Relaxed structures from a DFT study of Cu on Si's site at the C core of the basal 90° Shockley partial in SiC (P63mc)

They can include metastable forms and reference structures, such as a clean host or a free molecule. Learned potentials proposed many of the starting structures, and made any amorphous part.

The defect in the dipole's cell (C448CuSi447, charge +1), relaxed in r2SCAN:
896
Lattice="19.5527 -20.1928 -1.5565 17.7566 20.1928 1.5522 0 0 12.3107" pbc="T T T"
C 8.895 -5.5 -0.064
C 17.575 -17.965 -0.011
Si 19.368 -17.34 -0.006
C 19.452 -15.448 -0.007
Si 15.938 -14.794 -0.01
Si 21.241 -14.821 -0.007
C 15.969 -12.906 -0.01
C 21.282 -12.92 -0.01
Si 14.205 -12.275 -0.012
Si 19.511 -12.287 -0.01
Si 24.85 -12.308 -0.016
C 14.205 -10.404 -0.013
C 19.52 -10.396 -0.011
C 24.864 -10.396 -0.012
Si 12.43 -9.792 -0.015
Si 17.743 -9.766 -0.011
Si 23.083 -9.755 -0.01
Si 28.433 -9.763 -0.014
C 12.414 -7.921 -0.022
C 17.722 -7.875 -0.012
C 23.076 -7.844 -0.009
C 28.443 -7.832 -0.008
Si 8.885 -7.35 -0.035
Si 14.175 -7.29 -0.015
Si 19.49 -7.242 -0.01
Si 24.858 -7.201 -0.008
Si 30.236 -7.21 -0.016
C 14.137 -5.417 -0.014
C 19.439 -5.352 -0.009
C 24.831 -5.286 -0.003
C 30.262 -5.29 -0.02
Si 10.652 -4.894 -0.029
Si 5.419 -4.803 -0.02
Si 15.878 -4.752 -0.01
Si 21.202 -4.708 -0.01
Si 32.083 -4.694 -0.011
Si 26.62 -4.624 0.03
C 10.677 -3.067 -0.032
C 5.508 -2.912 -0.013
C 15.78 -2.861 -0.004
C 21.089 -2.811 -0.012
C 32.163 -2.785 -0.015
Si 13.993 -2.259 -0.004
Si 3.802 -2.234 0.014
Si 19.266 -2.2 -0.008
Si 24.648 -2.123 0.011
Si 30.377 -2.116 -0.027
C 13.773 -0.373 0.021
C 19.057 -0.314 -0.005
C 36.007 -0.304 -0.002
Si 11.946 0.206 0.047
C 26.567 -2.685 0.087
C 4.067 -0.342 0.075
Si 5.941 0.255 0.115
Si 27.182 0.545 0.354
Cu 9.254 0.093 1.042
C 8.112 -2.996 1.364
Si 25.067 0.538 1.417
C 20.227 -17.979 1.536
Si 22.036 -17.359 1.541
C 22.116 -15.463 1.534
C 16.803 -15.433 1.529
Si 18.583 -14.807 1.53
Si 23.916 -14.846 1.529
C 13.324 -12.884 1.528
C 18.622 -12.913 1.529
C 23.951 -12.935 1.526
Si 16.856 -12.281 1.527
Si 22.177 -12.293 1.528
C 11.549 -10.412 1.525
C 16.86 -10.4 1.527
C 22.19 -10.393 1.529
C 27.539 -10.407 1.525
Si 9.772 -9.806 1.522
Si 15.085 -9.779 1.526
Si 20.408 -9.762 1.529
Si 25.76 -9.755 1.527
C 9.766 -7.942 1.51
C 15.065 -7.898 1.524
C 20.392 -7.862 1.529
C 25.762 -7.831 1.53
Si 11.532 -7.328 1.523
Si 16.826 -7.259 1.527
Si 22.167 -7.226 1.53
Si 27.549 -7.192 1.535
C 11.514 -5.469 1.524
C 6.271 -5.441 1.515
C 16.776 -5.374 1.529
C 22.12 -5.33 1.53
C 27.558 -5.269 1.546
Si 8.047 -4.858 1.457
Si 13.251 -4.802 1.524
Si 18.528 -4.728 1.53
Si 23.893 -4.679 1.533
Si 29.385 -4.662 1.533
C 2.896 -2.865 1.543
C 13.185 -2.919 1.534
C 18.415 -2.834 1.532
C 23.779 -2.781 1.534
C 29.453 -2.76 1.533
Si 11.41 -2.357 1.515
Si 6.412 -2.341 1.522
Si 16.611 -2.219 1.537
Si 21.939 -2.177 1.531
Si 33.117 -2.178 1.529
C 21.698 -0.293 1.528
C 33.353 -0.282 1.506
Si 19.892 0.329 1.537
Si 35.162 0.338 1.529
Si 29.929 0.401 1.519
C 8.884 2.173 1.468
C 14.372 2.17 1.547
C 19.723 2.22 1.54
Si 10.709 2.705 1.523
Si 16.144 2.817 1.543
Si 21.464 2.869 1.539
Si 31.859 2.897 1.544
C 10.67 4.638 1.535
C 5.243 4.702 1.542
C 16.061 4.708 1.542
C 21.394 4.751 1.544
C 31.919 4.779 1.544
Si 7.051 5.312 1.518
Si 12.455 5.299 1.54
Si 17.831 5.354 1.542
Si 23.143 5.407 1.55
Si 28.424 5.461 1.547
C 7.074 7.233 1.531
C 12.437 7.217 1.542
C 17.795 7.249 1.543
C 23.117 7.284 1.546
C 28.424 7.322 1.542
Si 10.651 7.849 1.54
Si 16.008 7.866 1.543
Si 21.339 7.89 1.544
Si 26.65 7.919 1.547
C 10.657 9.77 1.543
C 16.006 9.762 1.544
C 21.33 9.768 1.543
C 26.643 9.778 1.537
Si 14.228 10.399 1.545
Si 19.558 10.398 1.543
Si 24.867 10.387 1.539
C 14.252 12.307 1.548
C 19.575 12.29 1.545
C 24.868 12.255 1.534
Si 16.042 12.928 1.547
Si 21.352 12.904 1.542
C 21.397 14.788 1.544
Si 27.659 -2.103 1.601
C 11.166 -0.508 1.564
C 1.349 -0.315 1.553
C 16.389 -0.334 1.554
Si 3.158 0.308 1.57
Si 14.557 0.277 1.572
C 3.347 2.198 1.556
C 30.082 2.289 1.556
C 24.913 2.384 1.551
Si 5.172 2.804 1.553
Si 26.662 2.998 1.598
C 26.663 4.847 1.571
C 16.098 14.824 1.55
Si 17.896 15.45 1.551
C 18.007 17.348 1.557
Si 16.258 17.993 1.554
C 28.154 -0.242 1.718
C 6.825 -0.494 1.775
C 8.263 -0.47 2.588
Si 8.845 -2.33 2.914
Si 8.884 -7.337 3.044
C 8.883 -5.477 3.019
Si 10.625 -4.841 3.05
Si 24.683 -2.125 3.044
C 30.8 -0.251 3.017
C 24.411 -0.24 3.002
Si 22.548 0.363 3.048
Si 7.912 2.75 3.005
C 7.94 4.666 3.048
C 17.571 -17.965 3.068
Si 19.365 -17.339 3.072
C 19.449 -15.448 3.07
Si 15.948 -14.781 3.068
Si 21.238 -14.82 3.07
C 15.975 -12.899 3.068
C 21.28 -12.919 3.068
Si 14.208 -12.277 3.068
Si 19.51 -12.287 3.068
Si 24.851 -12.307 3.063
C 14.207 -10.407 3.066
C 19.52 -10.396 3.068
C 24.865 -10.395 3.066
Si 12.432 -9.796 3.063
Si 17.742 -9.768 3.067
Si 23.083 -9.755 3.067
Si 28.433 -9.761 3.067
C 12.42 -7.93 3.058
C 17.721 -7.876 3.066
C 23.077 -7.844 3.068
C 28.442 -7.831 3.075
Si 14.176 -7.289 3.062
Si 19.49 -7.243 3.068
Si 24.859 -7.201 3.069
Si 30.236 -7.21 3.076
C 14.138 -5.415 3.063
C 19.437 -5.353 3.069
C 24.833 -5.289 3.069
C 30.263 -5.29 3.084
Si 5.421 -4.805 3.062
Si 15.877 -4.75 3.067
Si 21.2 -4.709 3.069
Si 32.089 -4.701 3.075
Si 26.622 -4.627 3.074
C 10.59 -2.955 3.057
C 5.515 -2.92 3.066
C 15.773 -2.857 3.073
C 21.084 -2.815 3.069
C 32.18 -2.801 3.08
C 26.574 -2.689 3.075
Si 13.979 -2.256 3.078
Si 3.798 -2.24 3.078
Si 19.264 -2.201 3.071
Si 30.409 -2.121 3.071
C 13.679 -0.376 3.122
C 3.992 -0.342 3.106
C 19.049 -0.316 3.07
C 36 -0.302 3.077
Si 0.506 0.323 3.095
Si 17.243 0.309 3.08
Si 32.561 0.366 3.056
C 11.637 2.098 3.085
C 6.054 2.151 3.084
C 17.067 2.202 3.078
C 22.354 2.248 3.079
C 32.706 2.256 3.078
C 27.525 2.375 3.145
Si 13.435 2.768 3.085
Si 18.82 2.843 3.076
Si 24.067 2.934 3.1
Si 34.485 2.873 3.079
Si 29.277 3.001 3.09
C 13.366 4.67 3.081
C 18.737 4.729 3.079
C 24.029 4.802 3.099
C 29.297 4.849 3.082
Si 9.751 5.277 3.069
Si 15.148 5.328 3.081
Si 20.496 5.376 3.081
Si 25.779 5.449 3.105
Si 31.069 5.438 3.082
C 9.755 7.208 3.078
C 15.117 7.234 3.082
C 20.461 7.264 3.082
C 25.768 7.312 3.089
Si 7.976 7.864 3.074
Si 13.328 7.854 3.082
Si 18.68 7.879 3.081
Si 23.992 7.908 3.085
Si 29.309 7.92 3.081
C 13.33 9.764 3.083
C 18.672 9.766 3.082
C 23.984 9.773 3.079
Si 11.553 10.415 3.082
Si 16.898 10.398 3.083
Si 22.213 10.396 3.08
C 11.569 12.342 3.086
C 16.921 12.298 3.085
C 22.222 12.278 3.08
Si 13.368 12.948 3.085
Si 18.703 12.92 3.084
Si 23.997 12.878 3.073
C 18.758 14.811 3.087
C 13.413 14.851 3.086
Si 20.545 15.432 3.085
Si 15.225 15.465 3.088
C 15.328 17.366 3.09
Si 18.917 17.981 3.096
Si 11.763 0.198 3.168
Si 5.786 0.268 3.16
Si 27.863 0.569 3.43
Si 8.327 0.251 4.348
C 8.068 -2.994 4.496
Si 29.981 0.541 4.488
C 8.778 2.106 4.531
C 20.225 -17.978 4.611
Si 22.032 -17.356 4.617
C 22.114 -15.462 4.609
C 16.802 -15.435 4.608
Si 18.582 -14.808 4.609
Si 23.913 -14.843 4.605
C 13.321 -12.89 4.607
C 18.621 -12.913 4.608
C 23.949 -12.933 4.602
Si 16.856 -12.281 4.607
Si 22.176 -12.293 4.606
C 11.549 -10.412 4.602
C 16.86 -10.399 4.606
C 22.19 -10.392 4.606
C 27.538 -10.406 4.603
Si 9.773 -9.806 4.597
Si 15.085 -9.777 4.604
Si 20.408 -9.761 4.606
Si 25.76 -9.753 4.605
C 9.767 -7.944 4.583
C 15.065 -7.895 4.603
C 20.394 -7.86 4.606
C 25.761 -7.829 4.609
Si 11.532 -7.326 4.588
Si 16.825 -7.258 4.605
Si 22.17 -7.223 4.607
Si 27.545 -7.182 4.614
C 6.263 -5.453 4.596
C 11.513 -5.464 4.582
C 16.775 -5.374 4.606
C 22.128 -5.325 4.607
C 27.535 -5.245 4.625
Si 8.028 -4.859 4.555
Si 13.253 -4.803 4.601
Si 18.528 -4.728 4.608
Si 23.904 -4.672 4.607
Si 29.34 -4.612 4.61
C 2.899 -2.86 4.619
C 13.188 -2.923 4.61
C 18.414 -2.835 4.61
C 23.813 -2.766 4.599
C 29.337 -2.633 4.606
Si 11.421 -2.372 4.623
Si 6.385 -2.286 4.614
Si 16.611 -2.22 4.612
Si 21.952 -2.175 4.602
Si 33.129 -2.178 4.61
C 1.363 -0.315 4.641
C 16.4 -0.334 4.615
C 21.701 -0.293 4.581
C 33.356 -0.284 4.607
Si 14.581 0.282 4.627
Si 19.891 0.329 4.6
Si 35.161 0.338 4.618
Si 25.115 0.394 4.594
C 3.36 2.193 4.641
C 14.389 2.175 4.617
C 19.719 2.22 4.614
C 24.957 2.286 4.63
C 30.135 2.387 4.622
Si 10.671 2.684 4.603
Si 5.19 2.794 4.643
Si 16.153 2.821 4.616
Si 21.458 2.868 4.615
Si 31.891 2.938 4.619
C 10.649 4.619 4.614
C 5.248 4.697 4.625
C 16.067 4.711 4.618
C 21.391 4.752 4.62
C 26.661 4.834 4.647
C 31.937 4.807 4.62
Si 7.055 5.31 4.604
Si 12.446 5.292 4.617
Si 17.835 5.355 4.618
Si 23.137 5.419 4.626
Si 28.424 5.451 4.63
C 7.075 7.232 4.612
C 12.433 7.213 4.619
C 17.797 7.251 4.62
C 23.114 7.292 4.623
C 28.424 7.316 4.622
Si 10.65 7.853 4.617
Si 16.01 7.868 4.619
Si 21.337 7.894 4.621
Si 26.65 7.917 4.625
C 10.657 9.772 4.62
C 16.006 9.764 4.621
C 21.328 9.77 4.619
C 26.643 9.776 4.615
Si 14.229 10.401 4.621
Si 19.557 10.399 4.621
Si 24.868 10.389 4.616
C 14.252 12.31 4.623
C 19.575 12.29 4.622
C 24.869 12.259 4.611
Si 16.042 12.929 4.624
Si 21.351 12.904 4.62
C 16.098 14.825 4.626
C 21.398 14.787 4.621
Si 17.896 15.452 4.627
C 18.007 17.351 4.633
Si 16.256 17.994 4.631
Si 27.386 -2.074 4.668
C 6.582 -0.388 4.712
Si 3.185 0.302 4.669
Si 26.665 2.979 4.671
C 11.012 -0.541 4.828
C 26.895 -0.235 4.781
C 9.482 -0.549 5.526
Si 8.979 -2.381 5.977
C 17.574 -17.966 6.144
Si 19.367 -17.341 6.15
C 19.451 -15.449 6.148
Si 15.938 -14.794 6.146
Si 21.24 -14.821 6.148
C 15.969 -12.906 6.145
C 21.281 -12.92 6.146
Si 14.205 -12.275 6.144
Si 19.511 -12.287 6.146
Si 24.85 -12.306 6.141
C 14.205 -10.405 6.142
C 19.52 -10.396 6.145
C 24.864 -10.395 6.144
Si 12.43 -9.792 6.14
Si 17.743 -9.766 6.144
Si 23.083 -9.755 6.145
Si 28.433 -9.762 6.142
C 12.414 -7.92 6.135
C 17.723 -7.875 6.143
C 23.076 -7.843 6.146
C 28.443 -7.831 6.148
Si 8.885 -7.35 6.119
Si 14.174 -7.286 6.141
Si 19.491 -7.242 6.145
Si 24.858 -7.2 6.148
Si 30.236 -7.209 6.14
C 8.893 -5.501 6.091
C 14.135 -5.41 6.143
C 19.439 -5.351 6.145
C 30.262 -5.289 6.136
Si 10.648 -4.889 6.133
Si 5.413 -4.808 6.134
Si 15.878 -4.751 6.146
Si 21.203 -4.708 6.145
Si 32.084 -4.693 6.145
C 10.656 -3.058 6.142
C 5.493 -2.922 6.136
C 21.089 -2.811 6.142
C 32.164 -2.785 6.14
Si 19.267 -2.199 6.146
Si 30.377 -2.116 6.128
C 19.057 -0.314 6.147
C 24.252 -0.26 6.105
C 30.642 -0.221 6.082
Si 22.491 0.357 6.131
Si 32.503 0.373 6.127
C 11.683 2.119 6.14
Si 7.944 2.739 6.112
C 7.95 4.657 6.138
Si 9.755 5.285 6.15
C 24.831 -5.286 6.152
Si 26.62 -4.624 6.185
C 15.779 -2.86 6.152
C 26.567 -2.685 6.242
Si 13.993 -2.258 6.153
Si 3.793 -2.234 6.168
Si 24.648 -2.123 6.166
C 13.784 -0.37 6.173
C 4.046 -0.341 6.233
C 36.008 -0.304 6.152
Si 11.988 0.225 6.212
Si 0.502 0.324 6.17
Si 17.239 0.31 6.158
C 6.089 2.15 6.196
C 17.065 2.202 6.158
C 22.346 2.248 6.151
C 32.695 2.256 6.156
C 27.513 2.356 6.222
Si 13.46 2.791 6.15
Si 18.82 2.841 6.156
Si 24.063 2.938 6.152
Si 34.481 2.869 6.16
Si 29.268 2.954 6.176
C 13.378 4.685 6.156
C 18.738 4.729 6.158
C 24.027 4.803 6.158
C 29.291 4.82 6.168
Si 15.155 5.336 6.156
Si 20.496 5.375 6.159
Si 25.779 5.447 6.178
Si 31.062 5.427 6.16
C 9.756 7.213 6.155
C 15.122 7.238 6.158
C 20.462 7.263 6.16
C 25.768 7.311 6.166
Si 7.976 7.867 6.152
Si 13.332 7.857 6.156
Si 18.68 7.879 6.159
Si 23.992 7.907 6.162
Si 29.309 7.921 6.159
C 13.333 9.764 6.159
C 18.672 9.766 6.159
C 23.984 9.772 6.156
Si 11.555 10.412 6.16
Si 16.898 10.398 6.16
Si 22.211 10.394 6.158
C 11.575 12.331 6.164
C 16.92 12.298 6.162
C 22.22 12.274 6.158
Si 13.371 12.945 6.165
Si 18.702 12.92 6.162
Si 23.994 12.872 6.152
C 13.419 14.847 6.168
C 18.758 14.812 6.164
Si 20.545 15.434 6.163
Si 15.228 15.464 6.167
C 15.335 17.364 6.17
Si 18.919 17.981 6.174
Si 5.917 0.252 6.294
Si 27.182 0.545 6.51
Si 9.413 0.21 7.356
C 8.075 -3.023 7.52
Si 8.033 -4.872 7.612
Si 25.067 0.537 7.572
C 8.965 2.103 7.579
C 20.226 -17.979 7.692
Si 22.034 -17.359 7.696
C 22.114 -15.464 7.689
C 16.803 -15.433 7.684
Si 18.583 -14.807 7.685
Si 23.915 -14.847 7.683
C 13.324 -12.884 7.683
C 18.621 -12.913 7.684
C 23.95 -12.936 7.681
Si 16.856 -12.281 7.683
Si 22.176 -12.294 7.684
C 11.548 -10.412 7.68
C 16.86 -10.4 7.682
C 22.19 -10.393 7.684
C 27.539 -10.407 7.681
Si 9.772 -9.806 7.677
Si 15.085 -9.779 7.681
Si 20.408 -9.762 7.684
Si 25.76 -9.755 7.683
C 9.766 -7.942 7.665
C 15.066 -7.898 7.678
C 20.392 -7.862 7.684
C 25.762 -7.831 7.686
Si 11.532 -7.327 7.678
Si 16.827 -7.259 7.682
Si 22.168 -7.226 7.685
Si 27.549 -7.192 7.691
C 6.26 -5.452 7.67
C 11.514 -5.468 7.68
C 16.778 -5.374 7.683
C 22.121 -5.33 7.686
C 27.558 -5.269 7.702
Si 13.247 -4.791 7.681
Si 18.53 -4.728 7.684
Si 23.893 -4.679 7.688
Si 29.385 -4.662 7.689
C 2.892 -2.868 7.699
C 13.174 -2.901 7.691
C 18.419 -2.834 7.686
C 23.779 -2.781 7.689
C 29.454 -2.76 7.689
Si 6.375 -2.355 7.68
Si 11.402 -2.315 7.674
Si 16.617 -2.219 7.69
Si 21.939 -2.177 7.686
Si 33.118 -2.178 7.684
C 11.162 -0.425 7.734
C 1.343 -0.316 7.711
C 16.399 -0.333 7.705
C 21.697 -0.293 7.683
C 33.353 -0.283 7.662
Si 3.15 0.306 7.73
Si 14.579 0.282 7.726
Si 19.891 0.329 7.691
Si 35.163 0.337 7.684
Si 29.929 0.401 7.674
C 3.347 2.197 7.713
C 14.38 2.175 7.701
C 19.723 2.22 7.695
C 30.082 2.289 7.712
C 24.913 2.384 7.706
Si 5.175 2.803 7.709
Si 10.751 2.757 7.674
Si 16.15 2.82 7.698
Si 21.464 2.868 7.694
Si 31.859 2.897 7.699
C 5.242 4.703 7.699
C 10.685 4.661 7.689
C 16.065 4.711 7.697
C 21.393 4.751 7.699
C 26.663 4.847 7.727
C 31.919 4.779 7.699
Si 7.051 5.316 7.673
Si 12.467 5.314 7.695
Si 17.834 5.355 7.697
Si 23.142 5.407 7.705
Si 28.424 5.461 7.703
C 7.073 7.236 7.688
C 12.442 7.226 7.697
C 17.796 7.251 7.698
C 23.117 7.284 7.701
C 28.424 7.322 7.697
Si 10.653 7.853 7.696
Si 16.01 7.868 7.698
Si 21.339 7.89 7.699
Si 26.649 7.919 7.702
C 10.657 9.772 7.699
C 16.006 9.764 7.699
C 21.329 9.767 7.697
C 26.643 9.778 7.692
Si 14.229 10.4 7.7
Si 19.557 10.397 7.699
Si 24.867 10.387 7.694
C 14.252 12.308 7.703
C 19.574 12.289 7.7
C 24.867 12.254 7.689
Si 16.042 12.928 7.702
Si 21.349 12.902 7.697
C 16.098 14.824 7.705
C 21.393 14.784 7.698
Si 17.896 15.45 7.705
C 18.008 17.348 7.711
Si 16.259 17.993 7.709
Si 27.659 -2.103 7.756
Si 26.661 2.997 7.753
C 6.737 -0.517 7.907
C 28.154 -0.242 7.873
C 8.259 -0.518 8.6
Si 8.815 -2.345 9.063
Si 7.936 2.727 9.134
C 17.57 -17.965 9.223
Si 19.364 -17.339 9.228
C 19.449 -15.448 9.225
Si 15.948 -14.781 9.224
Si 21.238 -14.82 9.225
C 15.975 -12.899 9.223
C 21.28 -12.919 9.223
Si 14.208 -12.277 9.223
Si 19.51 -12.287 9.223
Si 24.853 -12.31 9.218
C 14.207 -10.407 9.22
C 19.52 -10.396 9.223
C 24.866 -10.398 9.221
Si 12.433 -9.797 9.218
Si 17.742 -9.768 9.222
Si 23.084 -9.756 9.223
Si 28.433 -9.762 9.222
C 12.421 -7.931 9.211
C 17.722 -7.876 9.221
C 23.077 -7.845 9.224
C 28.443 -7.831 9.23
Si 8.884 -7.338 9.199
Si 14.177 -7.289 9.214
Si 19.49 -7.243 9.223
Si 24.859 -7.202 9.224
Si 30.236 -7.21 9.232
C 8.881 -5.479 9.174
C 14.141 -5.414 9.213
C 19.438 -5.353 9.224
C 24.833 -5.289 9.224
C 30.263 -5.29 9.24
Si 5.414 -4.814 9.22
Si 10.622 -4.835 9.198
Si 15.88 -4.75 9.221
Si 21.201 -4.709 9.224
Si 32.089 -4.701 9.231
Si 26.622 -4.626 9.23
C 5.502 -2.936 9.23
C 10.58 -2.944 9.2
C 15.782 -2.858 9.225
C 21.084 -2.815 9.225
C 32.181 -2.801 9.235
C 26.573 -2.689 9.23
Si 13.994 -2.253 9.23
Si 3.791 -2.245 9.239
Si 19.266 -2.201 9.227
Si 24.683 -2.125 9.199
Si 30.409 -2.121 9.226
C 19.051 -0.316 9.226
C 30.801 -0.251 9.173
C 35.999 -0.302 9.234
C 24.41 -0.24 9.157
Si 17.246 0.31 9.237
Si 22.547 0.363 9.204
Si 32.561 0.366 9.212
C 6.063 2.134 9.229
C 11.661 2.112 9.24
C 17.067 2.202 9.235
C 22.353 2.248 9.235
C 32.705 2.255 9.234
Si 13.449 2.779 9.243
Si 18.82 2.844 9.233
Si 34.485 2.873 9.234
Si 29.277 3.001 9.246
C 7.949 4.648 9.187
C 13.374 4.678 9.236
C 18.738 4.73 9.235
C 29.297 4.849 9.237
Si 9.756 5.278 9.224
Si 15.153 5.333 9.237
Si 20.496 5.376 9.237
Si 31.069 5.437 9.237
C 9.756 7.208 9.233
C 15.12 7.237 9.237
C 20.462 7.263 9.237
C 25.768 7.312 9.245
Si 7.976 7.864 9.229
Si 13.331 7.857 9.238
Si 18.68 7.879 9.237
Si 23.992 7.907 9.24
Si 29.309 7.92 9.237
C 13.331 9.766 9.24
C 18.672 9.766 9.237
C 23.983 9.772 9.234
Si 11.553 10.416 9.239
Si 16.898 10.398 9.239
Si 22.211 10.393 9.236
C 11.569 12.342 9.242
C 16.92 12.297 9.241
C 22.218 12.273 9.235
Si 13.368 12.948 9.241
Si 18.701 12.919 9.24
Si 23.992 12.872 9.228
C 18.756 14.809 9.243
C 13.413 14.851 9.242
Si 20.543 15.43 9.241
Si 15.225 15.465 9.244
C 15.329 17.366 9.245
C 13.722 -0.371 9.277
C 3.977 -0.347 9.272
Si 5.773 0.242 9.307
Si 11.857 0.207 9.314
Si 0.504 0.322 9.253
C 27.525 2.375 9.3
Si 24.066 2.934 9.256
C 24.029 4.802 9.254
Si 25.779 5.449 9.26
Si 18.915 17.98 9.253
Si 27.863 0.569 9.585
Si 8.361 0.222 10.41
Si 29.981 0.541 10.643
C 9.767 -7.944 10.738
Si 11.532 -7.326 10.741
C 11.515 -5.465 10.729
Si 8.027 -4.864 10.711
C 8.066 -3.004 10.653
C 21.701 -0.293 10.738
Si 25.115 0.393 10.749
C 8.785 2.09 10.666
Si 7.058 5.295 10.747
C 20.226 -17.977 10.766
Si 22.033 -17.356 10.77
C 22.115 -15.462 10.763
C 16.802 -15.435 10.763
Si 18.582 -14.808 10.765
Si 23.915 -14.846 10.757
C 13.321 -12.89 10.762
C 18.621 -12.913 10.763
C 23.951 -12.936 10.756
Si 16.856 -12.281 10.763
Si 22.176 -12.294 10.761
C 11.549 -10.412 10.757
C 16.86 -10.4 10.762
C 22.19 -10.393 10.761
C 27.538 -10.41 10.757
Si 9.773 -9.806 10.753
Si 15.085 -9.777 10.759
Si 20.409 -9.761 10.761
Si 25.76 -9.755 10.761
C 15.065 -7.896 10.756
C 20.394 -7.86 10.762
C 25.761 -7.83 10.764
Si 16.826 -7.259 10.76
Si 22.17 -7.224 10.763
Si 27.545 -7.183 10.769
C 6.262 -5.457 10.753
C 16.776 -5.374 10.761
C 22.127 -5.325 10.763
C 27.535 -5.245 10.78
Si 13.259 -4.809 10.752
Si 18.528 -4.728 10.763
Si 23.904 -4.672 10.762
Si 29.34 -4.612 10.765
C 2.898 -2.862 10.781
C 13.207 -2.936 10.756
C 18.416 -2.835 10.765
C 23.813 -2.766 10.754
C 29.337 -2.633 10.761
Si 11.45 -2.385 10.755
Si 6.39 -2.295 10.764
Si 16.615 -2.22 10.768
Si 21.951 -2.176 10.758
Si 33.129 -2.178 10.766
Si 27.386 -2.074 10.823
C 6.622 -0.401 10.849
C 1.361 -0.316 10.801
C 16.407 -0.335 10.776
C 33.355 -0.284 10.763
Si 3.183 0.301 10.826
Si 14.591 0.281 10.792
Si 19.89 0.329 10.757
Si 35.16 0.338 10.774
C 3.36 2.191 10.794
C 14.39 2.175 10.778
C 19.719 2.22 10.771
C 24.957 2.286 10.785
C 30.135 2.387 10.777
Si 10.675 2.677 10.757
Si 5.192 2.785 10.785
Si 16.153 2.821 10.776
Si 21.458 2.868 10.771
Si 31.891 2.938 10.775
Si 26.664 2.979 10.827
C 10.65 4.614 10.767
C 5.25 4.689 10.776
C 16.067 4.711 10.775
C 21.391 4.752 10.776
C 26.661 4.834 10.802
C 31.937 4.807 10.775
Si 12.446 5.29 10.772
Si 17.835 5.355 10.775
Si 23.137 5.419 10.781
Si 28.424 5.45 10.786
C 7.077 7.224 10.764
C 12.433 7.212 10.774
C 17.797 7.251 10.776
C 23.114 7.292 10.779
C 28.424 7.315 10.778
Si 10.65 7.851 10.773
Si 16.01 7.868 10.776
Si 21.337 7.893 10.777
Si 26.65 7.917 10.78
C 10.657 9.771 10.776
C 16.006 9.764 10.777
C 21.327 9.769 10.775
C 26.643 9.776 10.77
Si 14.229 10.401 10.778
Si 19.557 10.398 10.777
Si 24.868 10.388 10.772
C 14.252 12.31 10.78
C 19.573 12.288 10.778
C 24.868 12.257 10.767
Si 16.042 12.929 10.78
Si 21.348 12.901 10.776
C 16.098 14.825 10.782
C 21.392 14.782 10.778
Si 17.896 15.451 10.783
C 18.007 17.35 10.79
Si 16.256 17.993 10.787
C 11.09 -0.559 10.91
C 26.894 -0.235 10.936
C 9.608 -0.579 11.469
Si 9.017 -2.36 12.104
C 30.642 -0.221 12.237
C 24.252 -0.26 12.26
Si 0.5 0.324 12.326
Si 17.238 0.308 12.318
Si 22.492 0.356 12.287
Si 32.502 0.373 12.283
C 6.079 2.142 12.344
C 11.662 2.1 12.3
C 17.064 2.201 12.316
C 22.346 2.248 12.307
C 32.695 2.256 12.312
Si 7.925 2.71 12.255
Si 13.445 2.78 12.309
Si 18.819 2.841 12.313
Si 24.063 2.938 12.307
Si 34.481 2.87 12.315
Si 29.268 2.954 12.331
C 7.949 4.647 12.288
C 13.371 4.677 12.311
C 18.737 4.728 12.314
C 24.027 4.803 12.314
C 29.291 4.821 12.323
Si 9.754 5.273 12.305
Si 15.151 5.331 12.312
Si 20.496 5.375 12.315
Si 25.779 5.447 12.334
Si 31.063 5.427 12.316
C 9.756 7.206 12.31
C 15.119 7.235 12.314
C 20.461 7.263 12.316
C 25.768 7.311 12.321
Si 7.976 7.861 12.306
Si 13.329 7.853 12.313
Si 18.68 7.878 12.315
Si 23.992 7.907 12.317
Si 29.309 7.921 12.314
C 13.332 9.761 12.315
C 18.672 9.766 12.316
C 23.984 9.772 12.312
Si 11.555 10.41 12.316
Si 16.898 10.398 12.316
Si 22.211 10.393 12.314
C 11.575 12.33 12.319
C 16.92 12.298 12.318
C 22.219 12.273 12.313
Si 13.37 12.945 12.32
Si 18.702 12.92 12.318
Si 23.993 12.87 12.308
C 13.419 14.847 12.323
C 18.757 14.811 12.321
Si 20.545 15.433 12.32
Si 15.228 15.464 12.322
C 15.335 17.364 12.326
Si 18.918 17.981 12.333
C 27.513 2.356 12.378
